Relaxed surfaces of CoV3Be3B2 (P-62m)

Miller indices refer to the conventional cell with roughly a = 5.5 Å, c = 3.2 Å. A slab's termination, or an adsorbate's site, needn't be the most stable one. Unless it was free, the lattice is the bulk crystal's, which may come from another functional.

A (0001) slab (8 B, 12 Be, 4 Co and 12 V atoms), relaxed in r2SCAN with the first 18 atoms held:
36
Lattice="5.3497 0 0 -2.6748 4.633 0 0 0 26.2315" pbc="T T F"
Co 0 0 10.615
V 3.046 0 10.615
V 1.152 1.995 10.615
V -1.523 2.638 10.615
Be 1.368 0 12.282
Be -0.684 1.184 12.282
B 2.675 1.544 12.282
B 0 3.089 12.282
Be 1.991 3.449 12.282
Co 0 0 13.949
V 3.046 0 13.949
V 1.152 1.995 13.949
V -1.523 2.638 13.949
Be 1.368 0 15.617
Be -0.684 1.184 15.617
B 2.675 1.544 15.617
B 0 3.089 15.617
Be 1.991 3.449 15.617
Co 0 0 7.123
V 3.061 0 7.408
V 1.144 1.982 7.408
V -1.53 2.651 7.408
Be 1.306 0 8.92
Be -0.653 1.131 8.92
Be 2.022 3.502 8.92
B 2.675 1.544 8.981
B 0 3.089 8.981
V 3.11 0 17.278
V 1.12 1.94 17.278
V -1.555 2.693 17.278
Co 0 0 17.384
B 2.675 1.544 18.645
B 0 3.089 18.645
Be 1.505 0 18.931
Be -0.753 1.303 18.931
Be 1.922 3.33 18.931

A (20-21) slab (24 B, 36 Be, 12 Co and 36 V atoms), relaxed in r2SCAN:
108
Lattice="5.3497 0 0 0 16.2414 0 0 0 25.975" pbc="T T F"
Be 1.311 14.622 7.394
B 2.709 2.443 8.001
B 0.048 10.399 8
V 3.761 4.334 8.136
V 1.09 12.293 8.092
Be 4.699 14.118 8.106
Co 0.055 16.172 8.146
Be 4.577 2.045 8.201
Be 1.92 6.013 8.249
Co 2.751 7.925 8.176
Be 1.963 10.046 8.227
V 3.087 0.059 8.31
V 0.449 8.141 8.366
B 2.721 13.942 8.47
V 1.102 3.928 8.632
B 5.343 5.869 8.649
V 3.832 11.993 8.586
Be 1.341 1.426 9.066
Be 4.039 9.47 9.116
V 3.804 6.992 9.849
B 5.349 13.106 9.817
V 1.106 15.137 9.77
B 2.652 5.011 9.881
Be 4.669 0.713 10.085
Co 0.017 2.749 10.135
V 3.019 2.775 10.144
Be 2.042 8.801 10.118
V 0.388 10.861 10.149
Co 2.726 10.853 10.112
Be 2.003 12.92 10.109
Be 4.641 4.797 10.199
V 3.831 14.738 10.309
B 2.675 0.502 10.413
V 1.142 6.618 10.444
B 0.023 8.604 10.467
Be 1.356 4.12 11.144
Be 4.053 12.233 11.103
B 2.672 7.731 11.74
B 5.344 15.849 11.665
V 1.155 1.592 11.764
V 3.837 9.709 11.785
Be 1.996 15.636 11.944
Be 4.671 7.519 12.017
Be 2.005 11.537 12.042
V 0.391 13.614 12.034
Co 2.663 13.589 12.027
Be 4.662 3.436 12.058
V 3.041 5.504 12.106
Co 5.344 5.481 12.097
V 3.826 1.231 12.267
V 1.153 9.342 12.311
B 2.675 3.234 12.37
B 0.016 11.353 12.357
Be 4.032 14.96 12.939
Be 1.357 6.855 13.036
B 0 2.339 13.605
B 2.691 10.462 13.618
V 1.152 4.342 13.708
V 3.828 12.473 13.664
V 0.366 0.069 13.869
Co 2.669 0.093 13.878
Be 1.987 2.137 13.917
V 3.065 8.2 13.941
Co 5.338 8.226 13.948
Be 4.679 10.278 13.933
Be 4.671 6.178 14.031
Be 1.996 14.296 13.958
V 3.83 3.981 14.211
V 1.162 12.106 14.19
B 5.347 14.083 14.235
B 2.67 5.966 14.31
Be 4.031 1.453 14.831
Be 1.378 9.581 14.872
B 2.698 13.211 15.508
V 3.817 15.196 15.531
B 0 5.071 15.562
V 1.156 7.077 15.666
Be 1.966 0.776 15.776
V 0.344 2.798 15.831
Co 2.692 2.824 15.84
V 3.063 10.953 15.826
Be 1.994 4.86 15.89
Be 4.677 8.894 15.866
Co 0.051 10.962 15.863
Be 4.717 13.013 15.857
B 5.327 0.563 16.094
V 1.129 14.823 16.126
V 3.781 6.677 16.205
B 2.674 8.708 16.158
Be 4.015 4.147 16.909
Be 1.364 12.345 16.859
V 3.776 1.645 17.343
B 2.668 15.946 17.326
V 1.157 9.822 17.389
B 0.046 7.872 17.505
V 3.124 13.673 17.609
V 0.412 5.514 17.665
Be 4.638 11.768 17.748
Be 4.595 15.801 17.726
V 1.087 1.239 17.839
Be 1.902 3.528 17.774
Co 2.73 5.642 17.829
Co 0.076 13.889 17.799
Be 2.024 7.696 17.869
V 3.765 9.521 17.883
B 0.034 3.131 17.974
B 2.723 11.416 17.975
Be 3.985 7.193 18.581

A (10-11) slab (16 B, 24 Be, 8 Co and 24 V atoms), relaxed in r2SCAN:
72
Lattice="5.3497 0 0 0 11.4166 0 0 0 25.3861" pbc="T T F"
Co 5.204 10.83 7.291
V 3.051 0.007 7.526
B 2.74 2.204 7.819
Be 4.639 1.754 7.86
Be 1.87 7.761 7.938
B 5.345 8.34 7.878
Be 1.268 0.98 8.492
V 3.79 3.988 8.508
Be 4.085 6.693 8.473
V 1.154 9.892 8.68
V 1.167 3.527 8.865
V 3.809 9.29 8.922
Be 2.063 5.708 9.15
Be 4.684 0.027 9.337
B 0.019 5.396 9.433
B 2.684 11.164 9.623
Co 0.048 1.94 9.944
Co 2.666 7.634 9.92
V 3.068 1.934 9.972
V 0.34 7.642 9.999
B 2.697 4.17 10.394
B 5.339 9.887 10.544
Be 4.689 3.865 10.617
Be 2.001 9.544 10.754
V 3.868 6.012 11.084
V 1.157 0.315 11.166
Be 1.388 2.915 11.318
V 1.179 5.517 11.422
Be 4.02 8.598 11.386
V 3.829 11.201 11.581
Be 4.678 1.952 12
Be 2.01 7.659 12.027
B 2.689 1.671 12.235
B 0.014 7.371 12.255
Co 0.006 3.906 12.636
V 3.056 3.928 12.642
V 0.381 9.573 12.744
Co 2.681 9.594 12.751
B 2.688 6.13 13.131
B 0.014 0.413 13.151
Be 2.003 0.132 13.386
Be 4.685 5.841 13.359
V 1.154 2.3 13.805
Be 1.345 4.903 14
V 3.854 7.983 13.964
Be 4.063 10.586 14.068
V 3.831 1.769 14.22
V 1.193 7.488 14.302
Be 4.675 3.957 14.632
B 2.665 3.614 14.842
Be 2.015 9.635 14.769
B 0.022 9.331 14.992
V 0.393 0.15 15.414
Co 2.723 0.144 15.442
V 3.015 5.858 15.387
Co 5.341 5.867 15.466
B 0.009 2.337 15.763
Be 2.009 2.057 16.049
B 2.694 8.105 15.953
Be 4.738 7.793 16.236
V 1.134 4.21 16.464
V 3.842 9.973 16.521
V 3.829 3.608 16.706
Be 3.943 1.104 16.894
Be 1.411 6.808 16.913
V 1.115 9.512 16.878
Be 4.545 5.739 17.448
Be 1.964 0.33 17.526
B 2.67 5.16 17.508
B 0.066 11.296 17.567
V 0.377 2.078 17.86
Co 2.529 2.671 18.095

A (11-22) slab (16 B, 24 Be, 8 Co and 24 V atoms), relaxed in r2SCAN with the first 27 atoms held:
72
Lattice="6.3039 0 0 0 9.2659 0 0 0 25.8797" pbc="T T F"
Be 3.755 4.633 10.833
Be 3.226 1.184 11.163
Be 3.226 8.082 11.163
B 2.646 3.089 11.525
Co 5.798 4.633 11.525
B 2.646 6.177 11.525
V 5.483 0 11.721
V 4.821 2.638 12.134
V 4.821 6.628 12.134
Be 1.485 0 12.248
Be 0.956 3.449 12.578
Be 0.956 5.817 12.578
Co 3.528 0 12.94
B 0.376 1.544 12.94
B 0.376 7.722 12.94
V 3.213 4.633 13.136
V 2.551 1.995 13.549
V 2.551 7.271 13.549
Be 5.519 4.633 13.663
Be 4.99 1.184 13.993
Be 4.99 8.082 13.993
B 4.41 3.089 14.355
Co 1.258 4.633 14.355
B 4.41 6.177 14.355
V 0.943 0 14.551
V 0.281 2.638 14.964
V 0.281 6.628 14.964
Co 5.907 0 7.22
V 6.056 4.633 7.702
V 5.262 1.951 8.079
Be 2.083 4.633 8.055
V 5.262 7.315 8.079
Be 1.324 1.168 8.249
Be 1.324 8.098 8.249
Co 4.103 4.633 8.583
B 0.893 3.088 8.674
B 0.893 6.178 8.674
V 3.8 0 8.99
V 3.083 2.652 9.342
V 3.083 6.614 9.342
Be 6.078 0 9.403
Be 5.485 3.469 9.783
Be 5.485 5.797 9.783
Co 1.823 0 10.011
B 4.939 1.545 10.159
B 4.939 7.721 10.159
V 1.409 4.633 10.301
V 0.79 1.99 10.7
V 0.79 7.276 10.7
Be 3.256 0 15.064
Be 2.72 3.476 15.432
Be 2.72 5.79 15.432
Co 5.304 0 15.801
B 2.118 1.558 15.753
B 2.118 7.708 15.753
V 4.984 4.633 16.014
V 4.319 1.971 16.338
V 4.319 7.295 16.338
Be 0.935 4.633 16.621
Be 0.442 1.137 16.908
Be 0.442 8.129 16.908
B 6.149 3.014 17.083
B 6.149 6.251 17.083
V 2.632 0 17.309
Co 3.084 4.633 17.265
V 2.021 2.702 17.662
V 2.021 6.564 17.662
Be 4.81 0 17.931
Be 4.467 3.298 18.232
Be 4.467 5.968 18.232
B 3.572 1.54 18.321
B 3.572 7.726 18.321

A (10-12) slab (14 B, 21 Be, 7 Co and 21 V atoms), relaxed in r2SCAN with the first 22 atoms held:
63
Lattice="5.3497 0 0 0 9.8477 0 0 0 25.1409" pbc="T T F"
Be 4.666 9.298 10.819
B 2.675 8.959 10.941
V 3.827 3.612 11.093
V 1.152 3.006 11.311
B 0 7.506 11.464
Be 1.991 7.168 11.585
Co 0 1.129 11.987
V 3.046 1.129 11.987
Be 4.042 6.053 11.987
Be 1.991 4.939 12.388
B 0 4.6 12.509
V 1.152 9.1 12.662
V 3.827 8.495 12.88
B 2.675 3.147 13.032
Be 4.666 2.808 13.154
Be 1.368 1.694 13.555
V 0.371 6.618 13.555
Co 2.675 6.618 13.555
Be 4.666 0.579 13.956
B 2.675 0.241 14.078
V 3.827 4.741 14.231
V 1.152 4.135 14.449
Co 2.655 4.117 7.169
Be 1.453 9.228 7.379
V 0.374 4.33 7.488
Be 4.613 8.114 7.749
V 3.795 2.531 8.097
B 2.711 7.975 8.068
V 1.158 1.953 8.298
Be 1.994 6.038 8.319
B 5.337 6.318 8.423
Co 5.347 0.075 8.66
Be 3.968 4.928 8.813
V 3.1 0.025 8.906
Be 2.027 3.878 9.233
B 0 3.491 9.425
V 1.127 7.943 9.482
V 3.813 7.347 9.782
B 2.666 2.029 9.943
Be 4.689 1.661 10.041
Be 1.327 0.543 10.385
V 0.381 5.482 10.407
Co 2.675 5.499 10.417
B 0 8.614 14.586
Be 1.997 8.279 14.787
V 3.072 2.272 15.112
Co 5.344 2.301 15.13
Be 4.02 7.183 15.132
Be 2.024 6.096 15.489
B 0.009 5.703 15.591
V 1.122 0.465 15.75
B 2.678 4.29 16.147
V 3.77 9.544 16.061
Be 4.718 3.869 16.381
V 0.426 7.683 16.658
Be 1.395 2.869 16.753
B 2.662 1.268 16.921
Co 2.724 7.667 16.861
Be 4.612 1.596 17.066
V 3.838 5.827 17.135
V 1.11 5.296 17.4
B 5.324 9.569 17.392
Be 1.873 9.437 17.747

A (0001) slab (32 B, 48 Be, 16 Co and 48 V atoms), relaxed in r2SCAN:
144
Lattice="5.3497 0 0 0 18.5319 0 0 0 27.8988" pbc="T T F"
Be 1.899 12.505 7.328
Be 4.203 13.902 7.279
Be 1.927 15.312 7.29
Be 4.54 10.436 7.383
Be 4.62 17.349 7.381
Be 1.471 18.53 7.354
B 5.328 12.287 7.58
B 5.344 15.495 7.579
B 2.717 17.13 7.602
B 2.641 10.682 7.66
Co 0.025 0.255 8.794
Co 2.649 4.646 8.835
Co 0.045 9.027 8.789
Co 2.658 13.917 8.78
V 1.078 11.093 8.921
V 3.776 11.976 8.918
V 0.455 13.894 8.906
V 3.776 15.866 8.924
V 1.1 16.655 8.94
V 3.114 0.075 9.024
V 3.082 9.185 8.991
V 1.157 2.072 9.114
V 3.828 2.703 9.09
V 0.367 4.628 9.113
V 3.845 6.561 9.1
V 1.179 7.189 9.118
Be 4.665 10.369 10.527
Be 1.983 12.694 10.536
Be 4.024 13.903 10.54
Be 4.678 17.418 10.543
Be 1.334 0.043 10.59
Be 4.705 8.078 10.635
Be 1.334 9.211 10.59
B 2.668 10.756 10.604
B 5.333 12.332 10.581
Be 1.997 15.096 10.551
B 0.005 15.467 10.578
B 2.682 17.026 10.608
Be 4.69 1.2 10.655
B 2.68 1.594 10.673
B 5.345 3.121 10.707
Be 2.028 3.532 10.657
Be 3.984 4.633 10.654
Be 2.029 5.736 10.663
B 0.007 6.15 10.709
B 2.684 7.668 10.677
V 1.141 11.239 12.227
V 3.823 11.892 12.22
V 0.378 13.896 12.208
Co 2.673 13.894 12.233
V 3.828 15.903 12.227
V 1.141 16.559 12.232
Co 0.005 0.005 12.297
V 3.061 0.009 12.263
V 1.157 2.002 12.299
V 3.82 2.659 12.318
V 0.377 4.633 12.343
V 3.827 6.612 12.312
V 1.159 7.264 12.305
Co 0 9.265 12.289
V 3.056 9.258 12.261
Co 2.676 4.632 12.364
Be 1.388 9.265 13.947
Be 4.658 10.463 13.932
B 2.673 10.808 13.918
B 5.347 12.353 13.894
Be 1.979 12.696 13.889
Be 4.059 13.9 13.881
Be 1.986 15.1 13.888
B 0.003 15.445 13.897
B 2.68 16.988 13.921
Be 4.662 17.336 13.936
Be 1.388 -0.001 13.952
Be 4.658 1.197 13.967
B 2.673 1.542 13.98
B 5.347 3.087 14.005
Be 1.979 3.43 14.01
Be 4.059 4.635 14.018
Be 1.986 5.834 14.01
B 0.003 6.179 14.001
B 2.68 7.722 13.977
Be 4.662 8.071 13.963
Co 2.676 13.898 15.535
Co 0 -0.001 15.61
Co 0.005 9.271 15.602
V 3.061 9.275 15.636
V 1.157 11.267 15.6
V 3.82 11.925 15.581
V 0.377 13.899 15.556
V 3.827 15.878 15.587
V 1.159 16.53 15.594
V 3.056 18.524 15.638
V 1.141 1.973 15.672
V 3.823 2.626 15.678
V 0.378 4.63 15.691
Co 2.673 4.628 15.666
V 3.828 6.637 15.671
V 1.141 7.293 15.667
Be 4.69 10.466 17.243
B 2.68 10.86 17.226
B 5.345 12.387 17.192
Be 2.028 12.798 17.242
Be 3.984 13.899 17.245
Be 2.029 15.002 17.236
B 0.007 15.416 17.19
B 2.684 16.934 17.222
B 2.668 1.49 17.295
B 5.333 3.067 17.318
Be 1.997 5.83 17.348
B 0.005 6.202 17.32
B 2.682 7.76 17.291
Be 1.334 9.309 17.309
Be 4.705 17.344 17.264
Be 1.334 18.477 17.309
Be 4.665 1.104 17.372
Be 1.983 3.429 17.363
Be 4.024 4.637 17.359
Be 4.678 8.152 17.356
V 1.157 11.338 18.784
V 3.828 11.969 18.809
V 0.367 13.894 18.786
V 3.845 15.827 18.799
V 1.179 16.455 18.78
V 3.114 9.341 18.874
V 3.082 18.451 18.907
V 1.078 1.827 18.977
V 3.776 2.71 18.98
V 0.455 4.628 18.993
V 3.776 6.6 18.975
V 1.1 7.389 18.959
Co 2.658 4.651 19.119
Co 0.025 9.521 19.105
Co 2.649 13.912 19.063
Co 0.045 18.293 19.11
B 2.641 1.417 20.238
B 5.328 3.022 20.319
B 5.344 6.229 20.32
B 2.717 7.864 20.297
Be 4.54 1.171 20.516
Be 4.62 8.083 20.517
Be 1.471 9.264 20.545
Be 1.899 3.239 20.571
Be 4.203 4.636 20.62
Be 1.927 6.046 20.609
